Relaxed structures from a DFT study of Ag on Pd's site beside a vacancy of Se in free-standing monolayer PdSe2 (pentagonal)

They can include metastable forms and reference structures, such as a clean host or a free molecule. Learned potentials proposed many of the starting structures, and made any amorphous part.

A slab (AgPd23Se47, charge +2, net moment 1 μB), relaxed in r2SCAN+rVV10:
71
Lattice="16.9274 11.692 0 -16.9274 11.692 0 0 0 18" pbc="T T F"
Se -14.219 10.107 8.061
Se -2.821 10.163 8.104
Se -2.83 16.026 8.127
Se -6.866 7.209 8.201
Se -1.2 7.208 8.17
Se 10.043 7.253 8.231
Se -8.498 10.154 8.156
Se 14.05 10.173 8.202
Se -6.9 13.077 8.163
Se -1.205 13.104 8.156
Se -8.502 16.017 8.206
Se 4.397 18.9 8.18
Se -1.2 18.991 8.209
Se -2.778 4.211 8.272
Se 4.377 7.235 8.34
Se 2.804 10.156 8.295
Se 8.453 10.163 8.261
Se -12.525 13.1 8.261
Se 4.412 13.086 8.282
Se 10.097 13.096 8.271
Se 2.795 16.019 8.277
Se 8.485 15.985 8.271
Se 2.762 4.319 8.408
Se -0.828 1.124 8.599
Ag -14.994 12.427 8.833
Pd -3.418 6.503 8.905
Pd -11.964 9.464 8.88
Pd -6.27 9.452 8.906
Pd -0.63 9.464 8.928
Pd -9.116 12.383 8.936
Pd -3.438 12.392 8.868
Pd -6.273 15.305 8.911
Pd -0.632 15.343 8.944
Pd -3.425 18.248 8.929
Pd -0.668 21.219 8.898
Pd -9.087 6.537 8.964
Pd 7.837 6.545 9.009
Pd 10.681 9.468 9.001
Pd 2.186 12.397 9.02
Pd 7.87 12.392 9.028
Pd 5.022 15.321 9.019
Pd 2.182 18.263 9.007
Pd -0.59 3.585 9.118
Pd 4.997 3.602 9.051
Pd 2.157 6.554 9.116
Pd 5.023 9.467 9.059
Pd 10.711 15.298 9.053
Pd 13.666 12.322 9.184
Se -4.032 8.758 9.599
Se -5.65 11.687 9.643
Se -4.043 14.618 9.626
Se -5.624 5.859 9.729
Se -9.742 8.78 9.659
Se -11.339 11.658 9.703
Se -0.058 11.705 9.712
Se 11.364 11.693 9.706
Se -9.679 14.612 9.728
Se -5.634 17.523 9.678
Se -0.034 17.579 9.749
Se 5.621 17.56 9.734
Se -4.036 20.45 9.736
Se 1.544 20.544 9.683
Se -3.968 2.909 9.838
Se 5.636 5.835 9.798
Se -0.1 5.869 9.806
Se 1.553 8.799 9.81
Se 7.254 8.778 9.793
Se 5.644 11.701 9.779
Se 1.562 14.628 9.77
Se 7.245 14.624 9.787
Se 1.566 2.954 9.939

A slab (AgPd23Se47, charge +2, net moment 1 μB), relaxed in r2SCAN+rVV10:
71
Lattice="16.9274 11.692 0 -16.9274 11.692 0 0 0 18" pbc="T T F"
Se -12.334 13.128 8.083
Se -1.226 1.351 8.158
Se 2.803 4.257 8.244
Se -14.189 10.108 8.155
Se 14.06 10.193 8.229
Se -8.448 16.038 8.236
Se -2.832 16.017 8.235
Se -2.883 4.297 8.322
Se -1.256 7.222 8.255
Se 4.402 7.229 8.271
Se 10.066 7.268 8.286
Se -8.488 10.16 8.284
Se -2.845 10.164 8.28
Se 2.809 10.159 8.28
Se 8.453 10.18 8.335
Se -6.853 13.083 8.266
Se -1.214 13.081 8.264
Se 4.424 13.086 8.345
Se 2.804 15.996 8.342
Se 4.406 18.918 8.331
Se -1.21 18.961 8.264
Se -6.875 7.231 8.37
Se 10.07 13.105 8.398
Se 8.451 16.007 8.408
Ag -16.007 11.853 8.553
Pd -0.628 21.203 8.899
Pd -0.644 3.611 8.964
Pd 5.059 3.61 8.96
Pd 2.178 6.506 8.983
Pd 7.85 6.558 9.033
Pd -11.949 9.497 9.002
Pd -0.623 9.451 9.008
Pd 5.023 9.457 9.048
Pd -9.086 12.412 9.004
Pd -3.436 12.4 9.026
Pd -6.245 15.321 9.002
Pd -0.626 15.321 9.027
Pd -3.424 18.255 9.01
Pd -3.455 6.542 9.073
Pd -9.1 6.559 9.121
Pd -6.272 9.473 9.076
Pd 10.674 9.48 9.085
Pd 2.196 12.38 9.066
Pd 7.846 12.395 9.13
Pd 13.548 12.366 9.137
Pd 5.019 15.312 9.121
Pd 2.178 18.231 9.073
Pd 10.674 15.317 9.173
Se 1.522 2.747 9.527
Se -11.354 11.745 9.683
Se -9.651 14.66 9.746
Se 1.55 20.491 9.72
Se -0.039 5.824 9.754
Se 5.62 5.842 9.76
Se 1.592 8.738 9.76
Se -9.741 8.816 9.804
Se -4.045 8.787 9.809
Se 7.24 8.774 9.832
Se -5.653 11.713 9.8
Se -0.03 11.681 9.796
Se 5.619 11.674 9.842
Se -4.029 14.638 9.768
Se 1.573 14.604 9.827
Se -5.634 17.548 9.765
Se -0.042 17.557 9.81
Se -4.018 20.479 9.778
Se -4.007 2.925 9.893
Se -5.654 5.867 9.895
Se 11.311 11.696 9.857
Se 7.229 14.62 9.917
Se 5.609 17.55 9.867

A slab (AgPd23Se47, charge +2, net moment 3 μB), relaxed in r2SCAN+rVV10:
71
Lattice="16.9274 11.692 0 -16.9274 11.692 0 0 0 18" pbc="T T F"
Se -12.325 13.118 8.083
Se -1.23 1.351 8.165
Se -1.255 7.22 8.246
Se -14.172 10.137 8.184
Se -2.844 10.158 8.25
Se 14.053 10.199 8.219
Se -6.851 13.077 8.225
Se -1.208 13.084 8.234
Se -8.451 16.035 8.202
Se -2.828 16.018 8.192
Se -1.207 18.971 8.243
Se 2.796 4.246 8.253
Se -2.88 4.293 8.325
Se 4.398 7.225 8.251
Se 10.065 7.27 8.255
Se -8.486 10.155 8.268
Se 2.809 10.162 8.268
Se 8.453 10.181 8.323
Se 4.425 13.089 8.327
Se 2.809 16.006 8.336
Se 4.422 18.914 8.327
Se -6.876 7.225 8.368
Se 10.068 13.106 8.411
Se 8.453 16.003 8.421
Ag -16.005 11.871 8.583
Pd -0.632 21.214 8.885
Pd -0.644 3.61 8.972
Pd 5.058 3.605 8.956
Pd 2.179 6.503 8.979
Pd 7.85 6.556 9
Pd -11.938 9.496 9.008
Pd -0.625 9.45 8.993
Pd 5.022 9.455 9.03
Pd -9.078 12.409 8.986
Pd -3.431 12.399 8.989
Pd 2.196 12.384 9.047
Pd -6.244 15.318 8.955
Pd -0.625 15.324 8.998
Pd -3.421 18.255 8.979
Pd -3.455 6.542 9.068
Pd -9.099 6.557 9.127
Pd -6.268 9.471 9.053
Pd 10.673 9.477 9.07
Pd 7.841 12.392 9.124
Pd 13.546 12.367 9.147
Pd 5.018 15.315 9.124
Pd 2.188 18.238 9.071
Pd 10.676 15.317 9.181
Se 1.52 2.753 9.562
Se 5.622 5.842 9.741
Se 1.589 8.74 9.745
Se -11.336 11.747 9.693
Se -4.028 14.639 9.727
Se -9.642 14.659 9.72
Se -5.633 17.54 9.721
Se 1.542 20.498 9.7
Se -0.039 5.827 9.753
Se -9.728 8.816 9.804
Se -4.041 8.793 9.797
Se 7.239 8.766 9.807
Se -5.647 11.713 9.761
Se -0.031 11.685 9.773
Se 5.611 11.673 9.835
Se 1.57 14.607 9.809
Se -0.039 17.561 9.784
Se -4.019 20.474 9.765
Se -4.003 2.931 9.906
Se -5.652 5.868 9.896
Se 11.31 11.687 9.853
Se 7.223 14.61 9.917
Se 5.611 17.552 9.882

A slab (AgPd23Se47, charge +2, net moment 1 μB), relaxed in r2SCAN+rVV10:
71
Lattice="16.9274 11.692 0 -16.9274 11.692 0 0 0 18" pbc="T T F"
Se -1.138 1.443 8.122
Se 4.388 13.069 8.135
Se -12.375 13.153 8.115
Se 4.409 18.932 8.109
Se -6.837 7.246 8.197
Se 2.772 10.098 8.206
Se 8.441 10.133 8.242
Se -14.149 10.188 8.192
Se -8.457 10.193 8.199
Se 14.114 10.163 8.211
Se 10.074 13.082 8.181
Se 2.771 16.016 8.176
Se 8.481 16.005 8.162
Se -2.745 4.318 8.318
Se 4.332 7.11 8.339
Se -1.215 7.245 8.32
Se 10.019 7.233 8.312
Se -2.816 10.178 8.328
Se -6.867 13.105 8.268
Se -1.224 13.088 8.32
Se -8.506 16.044 8.28
Se -2.831 16.027 8.306
Se -1.212 18.976 8.31
Se 2.249 3.797 8.659
Pd -0.455 3.714 8.824
Pd -9.075 6.544 8.893
Pd -11.926 9.481 8.882
Pd 7.844 12.379 8.93
Pd 13.536 12.412 8.921
Ag -14.685 12.642 8.906
Pd 5.009 15.309 8.876
Pd -3.428 6.542 9.035
Pd 4.989 9.409 8.953
Pd -6.264 9.477 8.997
Pd 10.666 9.475 9.004
Pd -9.101 12.412 8.979
Pd 2.197 12.362 8.963
Pd -0.609 15.328 9.046
Pd 10.692 15.313 8.951
Pd -3.437 18.263 9.046
Pd 2.209 18.264 8.953
Pd -0.595 21.234 9.034
Pd 4.891 3.576 9.141
Pd 2.13 6.402 9.148
Pd 7.794 6.541 9.093
Pd -0.604 9.461 9.073
Pd -3.449 12.405 9.067
Pd -6.288 15.329 9.051
Se -9.718 8.768 9.636
Se 5.609 11.671 9.625
Se 7.226 14.62 9.648
Se 5.627 17.541 9.618
Se -0.031 0.143 9.74
Se -4.022 2.909 9.744
Se -5.666 5.848 9.74
Se -11.319 11.691 9.676
Se 11.314 11.72 9.694
Se -9.764 14.641 9.72
Se 1.629 14.612 9.733
Se 1.624 20.516 9.749
Se 1.622 8.701 9.767
Se -4.066 8.766 9.782
Se 7.203 8.79 9.785
Se -5.678 11.706 9.795
Se 0.009 11.695 9.823
Se -4.064 14.638 9.802
Se -5.657 17.56 9.816
Se 0.02 17.567 9.792
Se -4.035 20.504 9.756
Se -0.082 5.829 9.872
Se 5.547 5.827 9.891

A slab (AgPd23Se47, charge +1), relaxed in r2SCAN+rVV10:
71
Lattice="16.9274 11.692 0 -16.9274 11.692 0 0 0 18" pbc="T T F"
Se -14.226 10.111 8.059
Se -2.825 10.16 8.134
Se -6.859 7.2 8.206
Se -1.205 7.217 8.197
Se 10.038 7.254 8.24
Se -8.489 10.158 8.156
Se 14.049 10.173 8.187
Se -12.538 13.106 8.242
Se -6.895 13.074 8.176
Se -1.211 13.106 8.197
Se -8.497 16.019 8.212
Se -2.834 16.022 8.15
Se 4.389 18.9 8.186
Se -1.21 18.995 8.224
Se -2.778 4.202 8.27
Se 4.37 7.241 8.347
Se 2.802 10.166 8.325
Se 8.457 10.168 8.278
Se 4.407 13.088 8.298
Se 10.094 13.086 8.27
Se 2.792 16.023 8.297
Se 8.493 15.99 8.277
Se 2.755 4.327 8.42
Se -0.832 1.133 8.57
Ag -15.011 12.435 8.821
Pd -3.419 6.498 8.921
Pd -6.269 9.449 8.917
Pd -11.968 9.468 8.871
Pd -9.117 12.384 8.931
Pd -3.441 12.391 8.904
Pd -6.274 15.306 8.928
Pd -3.431 18.251 8.944
Pd -0.672 21.225 8.892
Pd 4.992 3.605 9.044
Pd -9.084 6.54 8.967
Pd 7.834 6.544 9.013
Pd -0.634 9.467 8.966
Pd 10.681 9.471 9.01
Pd 7.869 12.393 9.041
Pd -0.635 15.346 8.972
Pd 5.019 15.324 9.031
Pd 2.178 18.269 9.022
Pd -0.595 3.599 9.139
Pd 2.153 6.558 9.133
Pd 5.02 9.471 9.076
Pd 2.184 12.404 9.051
Pd 10.713 15.292 9.05
Pd 13.655 12.322 9.162
Se -4.042 8.75 9.633
Se -9.747 8.783 9.647
Se -5.62 5.846 9.746
Se -11.345 11.664 9.685
Se -5.653 11.681 9.667
Se -0.055 11.706 9.747
Se 11.36 11.696 9.731
Se -9.688 14.609 9.72
Se -4.05 14.619 9.66
Se -5.638 17.527 9.692
Se 5.627 17.566 9.739
Se -4.034 20.461 9.739
Se 1.538 20.555 9.688
Se 5.633 5.836 9.805
Se -0.102 5.878 9.83
Se 1.549 8.802 9.837
Se 7.248 8.774 9.798
Se 5.646 11.707 9.802
Se 1.558 14.637 9.798
Se 7.245 14.626 9.785
Se -0.037 17.586 9.763
Se -3.971 2.904 9.854
Se 1.555 2.95 9.941

A slab (AgPd23Se47, charge +1, net moment 2 μB), relaxed in r2SCAN+rVV10:
71
Lattice="16.9274 11.692 0 -16.9274 11.692 0 0 0 18" pbc="T T F"
Se -14.154 9.998 8.033
Se -12.528 13.157 8.028
Se -8.466 10.156 8.144
Se 4.432 18.846 8.138
Se -6.839 7.222 8.237
Se 2.783 10.151 8.235
Se -6.885 13.101 8.184
Se 4.413 13.072 8.214
Se -8.512 16.046 8.189
Se -2.837 16.03 8.233
Se 2.805 15.979 8.214
Se -1.097 1.435 8.315
Se 4.316 7.162 8.319
Se 10.008 7.247 8.279
Se 8.439 10.143 8.274
Se -2.827 10.18 8.272
Se 14.135 10.182 8.267
Se -1.237 13.102 8.253
Se 10.079 13.087 8.27
Se 8.49 15.989 8.266
Se -1.208 18.97 8.283
Se -1.209 7.264 8.365
Se -2.69 4.309 8.464
Pd -11.925 9.42 8.797
Ag -14.744 12.417 8.934
Pd -9.127 12.39 8.851
Pd -0.405 3.728 9.004
Se 2.363 4.118 8.953
Pd -9.067 6.535 8.968
Pd 7.785 6.535 9.038
Pd 4.992 9.431 8.992
Pd -6.271 9.474 8.969
Pd 10.665 9.471 9.016
Pd -3.462 12.41 8.997
Pd 2.198 12.392 8.992
Pd 7.852 12.378 9.014
Pd 13.546 12.417 9.025
Pd -6.301 15.328 8.968
Pd -0.626 15.33 9.007
Pd 5.032 15.296 8.976
Pd 10.711 15.313 9.041
Pd 2.213 18.211 8.968
Pd -3.44 18.258 9
Pd 4.832 3.578 9.089
Pd -3.415 6.55 9.088
Pd -0.623 9.502 9.076
Pd -0.59 21.195 9.076
Pd 2.119 6.533 9.202
Se -11.363 11.68 9.508
Se -9.725 8.783 9.636
Se -9.798 14.613 9.583
Se -5.692 11.716 9.722
Se 5.62 11.669 9.717
Se -4.08 14.642 9.731
Se 5.642 17.531 9.719
Se 1.658 20.466 9.718
Se 5.548 5.815 9.823
Se -5.649 5.858 9.801
Se -4.068 8.793 9.765
Se 1.606 8.823 9.827
Se 7.201 8.766 9.795
Se -0.021 11.739 9.793
Se 11.321 11.698 9.755
Se 1.597 14.621 9.755
Se 7.241 14.607 9.765
Se -5.663 17.546 9.751
Se 0.005 17.551 9.773
Se -4.039 20.484 9.76
Se -0.03 0.055 9.922
Se -4.014 2.906 9.858
Se -0.081 5.916 9.972

A slab (AgPd23Se47, net moment 1 μB), relaxed in r2SCAN+rVV10:
71
Lattice="16.9274 11.692 0 -16.9274 11.692 0 0 0 18" pbc="T T F"
Se -12.537 13.181 8.043
Se -14.159 10.065 8.087
Se 4.412 18.876 8.141
Se -6.836 7.23 8.243
Se 2.771 10.145 8.249
Se -8.458 10.169 8.165
Se -6.891 13.105 8.236
Se 4.407 13.072 8.198
Se 10.079 13.085 8.24
Se -8.522 16.024 8.234
Se 2.794 15.994 8.221
Se 8.492 15.997 8.24
Se -1.098 1.42 8.283
Se 4.324 7.155 8.3
Se 10.007 7.242 8.277
Se 8.438 10.138 8.259
Se -2.817 10.172 8.324
Se 14.139 10.179 8.261
Se -1.233 13.095 8.309
Se -2.835 16.024 8.273
Se -1.211 18.971 8.3
Se -2.678 4.316 8.423
Se -1.195 7.254 8.418
Se 2.346 4.104 8.638
Pd -11.928 9.441 8.813
Pd -9.132 12.397 8.896
Pd -0.389 3.712 8.96
Pd -9.068 6.54 8.953
Pd 7.786 6.528 9.04
Pd 4.99 9.43 8.974
Pd -6.266 9.472 8.993
Pd 10.664 9.471 9.004
Pd -3.457 12.405 9.045
Pd 2.204 12.393 9.005
Pd 7.851 12.378 8.984
Pd 13.545 12.417 8.996
Ag -14.767 12.519 8.972
Pd -6.302 15.327 9.011
Pd -0.622 15.33 9.042
Pd 5.026 15.3 8.953
Pd 10.711 15.311 9.011
Pd 2.206 18.227 8.983
Pd -3.442 18.256 9.018
Pd 4.835 3.587 9.082
Pd -3.406 6.543 9.108
Pd -0.609 9.492 9.127
Pd -0.59 21.2 9.086
Pd 2.139 6.534 9.17
Se -11.376 11.697 9.527
Se -9.726 8.784 9.636
Se 5.623 11.671 9.7
Se 11.32 11.702 9.731
Se -9.81 14.61 9.658
Se 7.236 14.607 9.727
Se 5.639 17.535 9.691
Se 1.652 20.483 9.739
Se -4.007 2.911 9.82
Se -5.645 5.843 9.789
Se 5.545 5.825 9.836
Se -4.069 8.781 9.804
Se 7.191 8.76 9.775
Se -5.688 11.707 9.758
Se 0.004 11.729 9.833
Se -4.081 14.639 9.772
Se 1.607 14.625 9.77
Se -5.668 17.554 9.765
Se 0.004 17.559 9.793
Se -4.044 20.488 9.758
Se -0.052 0.07 9.928
Se 1.622 8.805 9.856
Se -0.011 5.856 9.957

A slab (AgPd23Se47, net moment 1 μB), relaxed in r2SCAN+rVV10:
71
Lattice="16.9274 11.692 0 -16.9274 11.692 0 0 0 18" pbc="T T F"
Se -14.207 10.077 8.025
Se -12.454 13.161 8.038
Se -8.464 10.15 8.161
Se -2.812 10.151 8.226
Se -6.857 13.088 8.19
Se -8.469 16.036 8.23
Se -2.813 16.044 8.239
Se -6.855 7.195 8.28
Se -1.198 7.194 8.292
Se 10.042 7.269 8.303
Se 14.022 10.2 8.275
Se -1.194 13.113 8.301
Se 4.373 18.895 8.265
Se -1.213 19.043 8.337
Se -2.772 4.191 8.385
Se 2.756 4.298 8.406
Se 4.387 7.243 8.395
Se 2.797 10.167 8.423
Se 8.44 10.177 8.386
Se 4.401 13.092 8.425
Se 10.068 13.078 8.393
Se 2.788 16.028 8.417
Se 8.477 15.99 8.376
Se -0.954 1.059 8.666
Ag -14.944 12.4 8.781
Pd -11.954 9.474 8.854
Pd -9.087 12.387 8.896
Pd 5.026 3.62 8.991
Pd -3.411 6.488 9.024
Pd -9.084 6.55 9.04
Pd -6.259 9.449 8.965
Pd -3.427 12.392 8.976
Pd -6.255 15.317 8.968
Pd -3.432 18.269 9.032
Pd -0.675 21.299 8.965
Pd 7.84 6.544 9.068
Pd -0.629 9.449 9.061
Pd 10.66 9.476 9.117
Pd 5.015 15.329 9.149
Pd 10.695 15.292 9.147
Pd -0.628 15.359 9.078
Pd 2.162 18.284 9.113
Pd -0.58 3.519 9.207
Pd 2.179 6.53 9.155
Pd 5.014 9.466 9.165
Pd 13.566 12.332 9.239
Pd 2.18 12.401 9.167
Pd 7.844 12.397 9.159
Se -11.352 11.715 9.554
Se -4.043 8.747 9.717
Se -9.743 8.812 9.668
Se -5.649 11.686 9.702
Se -9.676 14.601 9.699
Se -4.043 14.624 9.724
Se 1.555 20.597 9.716
Se -5.62 5.844 9.829
Se 5.636 5.82 9.847
Se -0.055 11.69 9.846
Se -5.642 17.533 9.756
Se 5.628 17.582 9.824
Se -4.046 20.472 9.828
Se -0.048 5.802 9.862
Se 1.555 8.761 9.906
Se 7.237 8.757 9.886
Se 5.631 11.697 9.925
Se 11.298 11.693 9.893
Se 1.555 14.639 9.915
Se 7.236 14.635 9.901
Se -0.045 17.611 9.866
Se -3.999 2.9 9.954
Se 1.611 2.902 9.975

A slab (AgPd23Se47, net moment 1 μB), relaxed in r2SCAN+rVV10:
71
Lattice="16.9274 11.692 0 -16.9274 11.692 0 0 0 18" pbc="T T F"
Se -1.23 1.336 8.124
Se -12.451 13.157 8.109
Se 2.836 4.316 8.167
Se -14.21 10.097 8.168
Se 14.084 10.191 8.185
Se -8.455 16.029 8.248
Se -2.854 4.293 8.294
Se -6.878 7.232 8.339
Se -1.243 7.228 8.256
Se 4.429 7.253 8.253
Se 10.064 7.264 8.264
Se -8.49 10.173 8.282
Se -2.843 10.16 8.282
Se 2.81 10.166 8.309
Se 8.46 10.187 8.323
Se -6.868 13.084 8.284
Se -1.219 13.082 8.294
Se -2.83 16.009 8.26
Se 4.385 18.93 8.348
Se -1.218 18.954 8.298
Se 4.418 13.088 8.359
Se 10.068 13.095 8.356
Se 2.807 15.995 8.352
Se 8.458 16.017 8.384
Ag -16.022 11.848 8.588
Pd -0.608 3.589 8.887
Pd 5.06 3.638 8.932
Pd -0.614 21.202 8.885
Pd 2.206 6.524 8.974
Pd 7.855 6.559 9.023
Pd -11.965 9.512 9.013
Pd -0.627 9.452 9.031
Pd 10.683 9.483 9.048
Pd -9.103 12.415 9.009
Pd -3.441 12.393 9.041
Pd -6.254 15.321 9.019
Pd -3.431 18.251 9.014
Pd -3.447 6.535 9.05
Pd -9.098 6.565 9.102
Pd -6.275 9.471 9.061
Pd 5.027 9.47 9.061
Pd 2.195 12.384 9.092
Pd 7.851 12.4 9.115
Pd 13.532 12.366 9.069
Pd -0.629 15.316 9.057
Pd 5.023 15.314 9.121
Pd 10.679 15.313 9.125
Pd 2.171 18.222 9.096
Se 1.589 2.768 9.475
Se 0.004 5.787 9.704
Se -11.386 11.768 9.668
Se -4.012 20.489 9.745
Se 1.544 20.475 9.745
Se 5.632 5.858 9.764
Se 1.583 8.736 9.78
Se -9.751 8.818 9.785
Se -4.052 8.773 9.804
Se 7.244 8.773 9.813
Se -5.656 11.701 9.808
Se -0.026 11.677 9.815
Se 11.31 11.695 9.839
Se -4.042 14.629 9.789
Se -9.676 14.652 9.759
Se -0.041 17.547 9.84
Se -5.645 17.554 9.762
Se -4.008 2.914 9.851
Se -5.645 5.855 9.86
Se 5.632 11.688 9.861
Se 1.575 14.609 9.855
Se 7.237 14.624 9.891
Se 5.62 17.557 9.864

A slab (AgPd23Se47, charge +1), relaxed in HSE06:
71
Lattice="17.0428 11.6918 0 -17.0428 11.6918 0 0 0 17" pbc="T T F"
Se -14.328 10.097 7.618
Se -2.846 10.164 7.65
Se -6.92 7.203 7.714
Se -1.234 7.235 7.695
Se 14.177 10.147 7.717
Se -8.552 10.16 7.683
Se -6.966 13.073 7.706
Se -1.24 13.101 7.704
Se -8.552 16.014 7.734
Se -2.854 16.011 7.678
Se 4.416 18.895 7.704
Se -2.796 4.229 7.755
Se 4.396 7.241 7.843
Se 10.099 7.25 7.758
Se 2.839 10.166 7.809
Se 8.533 10.163 7.782
Se -12.654 13.094 7.798
Se 4.439 13.081 7.788
Se 10.167 13.081 7.769
Se 2.829 16.01 7.786
Se 8.561 15.989 7.78
Se -1.225 18.97 7.753
Se 2.793 4.336 7.922
Se -0.83 1.212 8.032
Ag -15.141 12.437 8.328
Pd -3.451 6.515 8.403
Pd -12.056 9.463 8.389
Pd -6.322 9.453 8.411
Pd -0.641 9.481 8.443
Pd -9.191 12.386 8.444
Pd -3.474 12.394 8.401
Pd -6.325 15.306 8.434
Pd -3.457 18.244 8.448
Pd -0.67 21.182 8.438
Pd 5.022 3.608 8.548
Pd -9.146 6.539 8.458
Pd 7.886 6.546 8.508
Pd 5.061 9.474 8.55
Pd 10.762 9.471 8.496
Pd 2.207 12.402 8.519
Pd 7.934 12.391 8.521
Pd -0.641 15.336 8.459
Pd 5.061 15.317 8.508
Pd 10.789 15.294 8.526
Pd 2.202 18.247 8.512
Pd -0.602 3.645 8.601
Pd 2.169 6.573 8.607
Pd 13.765 12.33 8.622
Se -9.827 8.782 9.13
Se -4.088 8.761 9.105
Se -5.691 11.685 9.146
Se -4.096 14.621 9.146
Se -5.654 5.853 9.206
Se -11.42 11.661 9.192
Se -0.037 11.715 9.203
Se 11.468 11.701 9.186
Se -9.772 14.618 9.207
Se 1.567 14.634 9.244
Se 7.292 14.627 9.245
Se -5.672 17.53 9.173
Se -0.019 17.567 9.24
Se 5.677 17.559 9.207
Se -4.073 20.458 9.221
Se 1.547 20.506 9.202
Se -4.005 2.909 9.29
Se 5.675 5.845 9.271
Se -0.093 5.92 9.293
Se 1.556 8.817 9.28
Se 7.293 8.783 9.262
Se 5.702 11.711 9.255
Se 1.544 2.979 9.382

A slab (AgPd23Se47, charge +1, net moment 2 μB), relaxed in HSE06:
71
Lattice="17.0428 11.6918 0 -17.0428 11.6918 0 0 0 17" pbc="T T F"
Se -14.217 9.984 7.543
Se -12.575 13.146 7.562
Se -8.505 10.156 7.668
Se -6.93 13.1 7.716
Se -8.553 16.045 7.749
Se 2.842 15.97 7.749
Se 4.469 18.841 7.664
Se -1.18 1.442 7.808
Se -6.895 7.218 7.765
Se 10.072 7.249 7.839
Se 2.832 10.145 7.824
Se -2.836 10.173 7.799
Se 14.206 10.171 7.799
Se -1.25 13.097 7.786
Se 4.444 13.059 7.791
Se 10.133 13.082 7.838
Se -2.849 16.023 7.763
Se 8.553 15.979 7.816
Se -1.238 18.964 7.793
Se 4.357 7.172 7.923
Se -1.235 7.262 7.893
Se 8.503 10.141 7.855
Se -2.743 4.31 7.964
Pd -11.992 9.418 8.306
Ag -14.827 12.415 8.409
Pd -9.168 12.389 8.374
Pd -0.488 3.71 8.547
Se 2.51 4.16 8.515
Pd -9.125 6.535 8.482
Pd -6.307 9.472 8.473
Pd -3.48 12.408 8.505
Pd 2.216 12.39 8.535
Pd 13.614 12.412 8.542
Pd -6.332 15.327 8.488
Pd -0.629 15.33 8.509
Pd 5.068 15.296 8.512
Pd 2.234 18.21 8.457
Pd -3.464 18.253 8.517
Pd -0.611 21.195 8.546
Pd 4.929 3.599 8.58
Pd 7.854 6.54 8.59
Pd -3.445 6.554 8.603
Pd 5.041 9.437 8.578
Pd -0.629 9.501 8.59
Pd 10.738 9.472 8.567
Pd 7.905 12.381 8.571
Pd 10.777 15.316 8.573
Pd 2.144 6.537 8.747
Se -11.404 11.68 9.015
Se -9.785 8.789 9.121
Se -9.83 14.611 9.126
Se -5.713 11.716 9.208
Se -4.107 14.642 9.225
Se 1.595 14.629 9.249
Se 5.695 17.539 9.216
Se 0.017 17.56 9.237
Se 1.641 20.467 9.166
Se -0.027 0.066 9.339
Se -5.683 5.869 9.295
Se -4.102 8.799 9.259
Se 1.592 8.827 9.349
Se 7.26 8.771 9.346
Se -0.015 11.741 9.289
Se 5.674 11.682 9.277
Se 11.398 11.702 9.29
Se 7.282 14.618 9.288
Se -5.686 17.544 9.257
Se -4.075 20.479 9.275
Se -4.054 2.914 9.357
Se 5.628 5.814 9.374
Se -0.087 5.915 9.457

A slab (AgPd23Se47, charge +1), relaxed in HSE06:
71
Lattice="17.0428 11.6918 0 -17.0428 11.6918 0 0 0 17" pbc="T T F"
Se -14.218 9.989 7.561
Se -12.577 13.133 7.554
Se -8.504 10.156 7.676
Se -6.928 13.096 7.717
Se -8.552 16.038 7.731
Se 4.468 18.843 7.676
Se -1.175 1.44 7.792
Se -6.894 7.22 7.771
Se 10.077 7.249 7.814
Se 2.827 10.148 7.821
Se 8.505 10.144 7.829
Se -2.837 10.174 7.807
Se 14.209 10.169 7.787
Se -1.25 13.097 7.793
Se 4.441 13.063 7.787
Se 10.134 13.086 7.822
Se -2.848 16.023 7.764
Se 2.841 15.973 7.757
Se 8.552 15.983 7.814
Se -1.236 18.964 7.796
Se 4.351 7.179 7.903
Se -1.237 7.265 7.895
Se -2.746 4.312 7.959
Pd -11.991 9.42 8.318
Se 2.515 4.169 8.438
Ag -14.826 12.419 8.428
Pd -9.166 12.39 8.378
Pd 4.932 3.599 8.532
Pd -0.486 3.712 8.517
Pd -9.125 6.536 8.488
Pd -6.306 9.473 8.481
Pd 10.738 9.473 8.544
Pd -3.48 12.409 8.512
Pd 2.215 12.393 8.537
Pd 13.615 12.411 8.525
Pd -6.333 15.326 8.481
Pd -0.628 15.331 8.514
Pd 5.068 15.297 8.513
Pd 2.234 18.212 8.468
Pd -3.464 18.253 8.512
Pd -0.612 21.197 8.549
Pd 7.856 6.539 8.558
Pd -3.445 6.554 8.608
Pd 5.04 9.439 8.562
Pd -0.628 9.502 8.596
Pd 7.906 12.381 8.554
Pd 10.777 15.316 8.567
Pd 2.149 6.537 8.748
Se -11.402 11.684 9.02
Se -9.783 8.79 9.13
Se -9.832 14.614 9.12
Se -5.713 11.717 9.215
Se -4.109 14.644 9.226
Se -5.69 17.547 9.243
Se 5.696 17.537 9.223
Se 0.015 17.561 9.244
Se 1.637 20.468 9.18
Se -0.034 0.071 9.34
Se -4.054 2.911 9.347
Se 5.632 5.81 9.335
Se -5.684 5.867 9.299
Se -4.101 8.799 9.268
Se 1.593 8.827 9.349
Se 7.262 8.77 9.315
Se -0.014 11.741 9.295
Se 5.678 11.681 9.264
Se 11.398 11.702 9.269
Se 1.595 14.631 9.256
Se 7.283 14.615 9.281
Se -4.078 20.48 9.262
Se -0.083 5.907 9.446
